Relaxed surfaces of Sn2CoNi5 (Amm2)

Miller indices refer to the conventional cell with roughly a = 4.2 Å, b = 5.2 Å, c = 9.1 Å. A slab's termination, or an adsorbate's site, needn't be the most stable one. Unless it was free, the lattice is the bulk crystal's, which may come from another functional.

A (001) slab (4 Co, 20 Ni and 8 Sn atoms), relaxed in r2SCAN with the first 16 atoms held:
32
Lattice="4.2101 0 0 0 10.5349 0 0 0 21.8719" pbc="T T F"
Sn 2.105 5.22 5.824
Sn 2.105 10.487 5.824
Ni 2.105 2.581 6.106
Ni 2.105 7.848 6.106
Ni 0 1.344 6.662
Ni 0 3.819 6.658
Ni 0 6.611 6.662
Ni 0 9.086 6.658
Ni 2.105 1.347 8.138
Ni 2.105 3.843 8.121
Ni 2.105 6.615 8.138
Ni 2.105 9.111 8.121
Co 0 2.582 8.832
Co 0 7.849 8.832
Sn 0 5.218 8.915
Sn 0 10.485 8.915
Sn 2.105 2.611 10.479
Ni 2.105 5.244 10.499
Sn 2.105 7.878 10.479
Ni 2.105 10.511 10.499
Ni 0 1.27 11.19
Ni 0 3.935 11.197
Ni 0 6.537 11.19
Ni 0 9.203 11.197
Ni 2.105 1.232 12.717
Ni 2.105 3.997 12.724
Ni 2.105 6.5 12.717
Ni 2.105 9.264 12.724
Co 0 5.25 13.195
Co 0 10.517 13.195
Sn 0 2.61 13.56
Sn 0 7.878 13.56

A (001) slab (4 Co, 20 Ni and 8 Sn atoms), relaxed in r2SCAN with the first 16 atoms held:
32
Lattice="4.2101 0 0 0 10.5349 0 0 0 21.8719" pbc="T T F"
Sn 0 2.627 5.804
Sn 0 7.894 5.804
Co 0 5.265 6.122
Co 0 10.532 6.122
Ni 2.105 1.25 6.657
Ni 2.105 4.01 6.65
Ni 2.105 6.517 6.657
Ni 2.105 9.278 6.65
Ni 0 1.248 8.143
Ni 0 3.992 8.147
Ni 0 6.515 8.143
Ni 0 9.26 8.147
Sn 2.105 2.631 8.915
Ni 2.105 5.262 8.866
Sn 2.105 7.898 8.915
Ni 2.105 10.53 8.866
Sn 0 5.247 10.465
Sn 0 10.515 10.465
Co 0 2.613 10.566
Co 0 7.88 10.566
Ni 2.105 1.339 11.212
Ni 2.105 3.893 11.221
Ni 2.105 6.606 11.212
Ni 2.105 9.161 11.221
Ni 0 1.372 12.715
Ni 0 3.849 12.718
Ni 0 6.64 12.715
Ni 0 9.117 12.718
Ni 2.105 2.61 13.232
Ni 2.105 7.877 13.232
Sn 2.105 5.246 13.545
Sn 2.105 10.514 13.545

A (001) slab with H added as an adsorbate (8 Co, 1 H, 40 Ni and 16 Sn atoms, net moment 0.2 μB), relaxed in r2SCAN with the first 32 atoms held:
65
Lattice="8.4202 0 0 0 10.5349 0 0 0 21.8719" pbc="T T F"
Sn 0 2.627 5.804
Sn 4.21 2.627 5.804
Sn 0 7.894 5.804
Sn 4.21 7.894 5.804
Co 0 5.265 6.122
Co 4.21 5.265 6.122
Co 0 10.532 6.122
Co 4.21 10.532 6.122
Ni 2.105 1.25 6.657
Ni 6.315 1.25 6.657
Ni 2.105 4.01 6.65
Ni 6.315 4.01 6.65
Ni 2.105 6.517 6.657
Ni 6.315 6.517 6.657
Ni 2.105 9.278 6.65
Ni 6.315 9.278 6.65
Ni 0 1.248 8.143
Ni 4.21 1.248 8.143
Ni 0 3.992 8.147
Ni 4.21 3.992 8.147
Ni 0 6.515 8.143
Ni 4.21 6.515 8.143
Ni 0 9.26 8.147
Ni 4.21 9.26 8.147
Sn 2.105 2.631 8.915
Sn 6.315 2.631 8.915
Ni 2.105 5.262 8.866
Ni 6.315 5.262 8.866
Sn 2.105 7.898 8.915
Sn 6.315 7.898 8.915
Ni 2.105 10.53 8.866
Ni 6.315 10.53 8.866
Sn 0.001 5.239 10.471
Sn 4.21 5.246 10.463
Sn 0 10.525 10.472
Sn 4.211 10.516 10.463
Co 4.211 2.612 10.557
Co 8.418 2.613 10.566
Co 4.21 7.88 10.558
Co 8.418 7.881 10.567
Ni 2.108 1.344 11.219
Ni 6.317 1.34 11.224
Ni 2.108 3.887 11.227
Ni 6.317 3.891 11.232
Ni 2.106 6.608 11.207
Ni 6.314 6.609 11.208
Ni 2.106 9.16 11.215
Ni 6.314 9.157 11.217
Ni 4.203 1.38 12.71
Ni 4.203 3.839 12.712
Ni 4.215 6.647 12.707
Ni 8.418 6.636 12.714
Ni 4.214 9.109 12.711
Ni 8.419 9.122 12.717
Ni 8.405 1.344 12.766
Ni 8.405 3.878 12.769
Ni 2.101 7.877 13.225
Ni 6.322 7.877 13.23
Ni 2.103 2.609 13.287
Ni 6.283 2.609 13.255
Sn 2.124 5.257 13.535
Sn 6.296 5.255 13.545
Sn 2.123 10.502 13.537
Sn 6.296 10.504 13.546
H 0.462 2.608 13.748

A (001) slab with H added as an adsorbate (8 Co, 1 H, 40 Ni and 16 Sn atoms), relaxed in r2SCAN with the first 32 atoms held:
65
Lattice="8.4202 0 0 0 10.5349 0 0 0 21.8719" pbc="T T F"
Sn 0 2.627 5.804
Sn 4.21 2.627 5.804
Sn 0 7.894 5.804
Sn 4.21 7.894 5.804
Co 0 5.265 6.122
Co 4.21 5.265 6.122
Co 0 10.532 6.122
Co 4.21 10.532 6.122
Ni 2.105 1.25 6.657
Ni 6.315 1.25 6.657
Ni 2.105 4.01 6.65
Ni 6.315 4.01 6.65
Ni 2.105 6.517 6.657
Ni 6.315 6.517 6.657
Ni 2.105 9.278 6.65
Ni 6.315 9.278 6.65
Ni 0 1.248 8.143
Ni 4.21 1.248 8.143
Ni 0 3.992 8.147
Ni 4.21 3.992 8.147
Ni 0 6.515 8.143
Ni 4.21 6.515 8.143
Ni 0 9.26 8.147
Ni 4.21 9.26 8.147
Sn 2.105 2.631 8.915
Sn 6.315 2.631 8.915
Ni 2.105 5.262 8.866
Ni 6.315 5.262 8.866
Sn 2.105 7.898 8.915
Sn 6.315 7.898 8.915
Ni 2.105 10.53 8.866
Ni 6.315 10.53 8.866
Sn 0 5.258 10.468
Sn 4.21 5.25 10.466
Sn 0 10.507 10.468
Sn 4.21 10.513 10.465
Co 0 2.614 10.567
Co 4.21 2.614 10.56
Co 0 7.881 10.565
Co 4.21 7.881 10.558
Ni 2.106 1.341 11.207
Ni 6.314 1.341 11.207
Ni 2.106 3.892 11.214
Ni 6.314 3.892 11.214
Ni 2.108 6.612 11.224
Ni 6.312 6.612 11.224
Ni 2.109 9.156 11.232
Ni 6.312 9.156 11.232
Ni 0 1.367 12.711
Ni 4.21 1.382 12.708
Ni 4.21 3.841 12.712
Ni 0 3.857 12.714
Ni 4.21 6.658 12.718
Ni 4.21 9.097 12.719
Ni 0 6.592 12.765
Ni 0 9.166 12.767
Ni 2.097 2.61 13.225
Ni 6.323 2.61 13.225
Ni 2.092 7.877 13.279
Ni 6.328 7.877 13.279
Sn 2.13 5.234 13.542
Sn 6.29 5.234 13.542
Sn 2.13 10.526 13.54
Sn 6.29 10.526 13.54
H 0 7.877 13.769

A (001) slab with H added as an adsorbate (8 Co, 1 H, 40 Ni and 16 Sn atoms, net moment 0.1 μB), relaxed in r2SCAN with the first 32 atoms held:
65
Lattice="8.4202 0 0 0 10.5349 0 0 0 21.8719" pbc="T T F"
Sn 2.105 5.22 5.824
Sn 6.315 5.22 5.824
Sn 2.105 10.487 5.824
Sn 6.315 10.487 5.824
Ni 2.105 2.581 6.106
Ni 6.315 2.581 6.106
Ni 2.105 7.848 6.106
Ni 6.315 7.848 6.106
Ni 0 1.344 6.662
Ni 4.21 1.344 6.662
Ni 0 3.819 6.658
Ni 4.21 3.819 6.658
Ni 0 6.611 6.662
Ni 4.21 6.611 6.662
Ni 0 9.086 6.658
Ni 4.21 9.086 6.658
Ni 2.105 1.347 8.138
Ni 6.315 1.347 8.138
Ni 2.105 3.843 8.121
Ni 6.315 3.843 8.121
Ni 2.105 6.615 8.138
Ni 6.315 6.615 8.138
Ni 2.105 9.111 8.121
Ni 6.315 9.111 8.121
Co 0 2.582 8.832
Co 4.21 2.582 8.832
Co 0 7.849 8.832
Co 4.21 7.849 8.832
Sn 0 5.218 8.915
Sn 4.21 5.218 8.915
Sn 0 10.485 8.915
Sn 4.21 10.485 8.915
Sn 2.105 2.596 10.489
Sn 6.315 2.606 10.48
Ni 2.105 5.241 10.496
Ni 6.315 5.241 10.497
Sn 2.105 7.885 10.488
Sn 6.315 7.877 10.48
Ni 2.105 10.51 10.52
Ni 6.315 10.508 10.499
Ni 4.212 1.265 11.194
Ni 8.418 1.265 11.194
Ni 0.002 3.938 11.186
Ni 4.208 3.938 11.186
Ni 0.002 6.531 11.182
Ni 4.209 6.531 11.182
Ni 4.212 9.203 11.198
Ni 8.419 9.203 11.198
Ni 6.315 1.223 12.724
Ni 2.105 3.984 12.716
Ni 6.315 4.006 12.714
Ni 2.105 6.508 12.712
Ni 6.315 6.483 12.709
Ni 6.315 9.266 12.731
Ni 2.105 1.251 12.8
Ni 2.105 9.241 12.802
Co 0.01 5.247 13.192
Co 4.2 5.247 13.192
Co 4.214 10.513 13.213
Co 8.416 10.513 13.213
Sn 4.232 2.621 13.547
Sn 8.398 2.621 13.547
Sn 4.233 7.86 13.55
Sn 8.398 7.86 13.55
H 2.105 10.518 13.826

A (001) slab with S added as an adsorbate (8 Co, 40 Ni, 1 S and 16 Sn atoms, net moment 0.5 μB), relaxed in r2SCAN with the first 32 atoms held:
65
Lattice="8.4202 0 0 0 10.5349 0 0 0 21.8719" pbc="T T F"
Sn 0 2.627 5.804
Sn 4.21 2.627 5.804
Sn 0 7.894 5.804
Sn 4.21 7.894 5.804
Co 0 5.265 6.122
Co 4.21 5.265 6.122
Co 0 10.532 6.122
Co 4.21 10.532 6.122
Ni 2.105 1.25 6.657
Ni 6.315 1.25 6.657
Ni 2.105 4.01 6.65
Ni 6.315 4.01 6.65
Ni 2.105 6.517 6.657
Ni 6.315 6.517 6.657
Ni 2.105 9.278 6.65
Ni 6.315 9.278 6.65
Ni 0 1.248 8.143
Ni 4.21 1.248 8.143
Ni 0 3.992 8.147
Ni 4.21 3.992 8.147
Ni 0 6.515 8.143
Ni 4.21 6.515 8.143
Ni 0 9.26 8.147
Ni 4.21 9.26 8.147
Sn 2.105 2.631 8.915
Sn 6.315 2.631 8.915
Ni 2.105 5.262 8.866
Ni 6.315 5.262 8.866
Sn 2.105 7.898 8.915
Sn 6.315 7.898 8.915
Ni 2.105 10.53 8.866
Ni 6.315 10.53 8.866
Co 4.21 2.614 10.53
Sn 0 5.259 10.453
Sn 4.21 5.256 10.465
Sn 0 10.503 10.454
Sn 4.21 10.505 10.467
Co 0 2.613 10.571
Co 0 7.88 10.588
Co 4.21 7.88 10.571
Ni 2.105 1.341 11.196
Ni 6.315 1.341 11.195
Ni 2.105 3.892 11.204
Ni 6.316 3.892 11.204
Ni 2.113 6.624 11.251
Ni 6.308 6.624 11.251
Ni 2.113 9.141 11.258
Ni 6.307 9.141 11.258
Ni 0 1.375 12.703
Ni 4.21 1.407 12.67
Ni 4.21 3.819 12.674
Ni 0 3.851 12.707
Ni 4.21 6.672 12.738
Ni 4.21 9.081 12.741
Ni 0 6.478 12.762
Ni 0 9.286 12.773
Ni 2.093 2.609 13.214
Ni 6.327 2.609 13.214
Ni 2.019 7.877 13.365
Ni 6.401 7.877 13.365
Sn 2.18 0.023 13.538
Sn 6.24 0.023 13.538
Sn 2.178 5.202 13.54
Sn 6.242 5.203 13.54
S 0 7.876 14.399
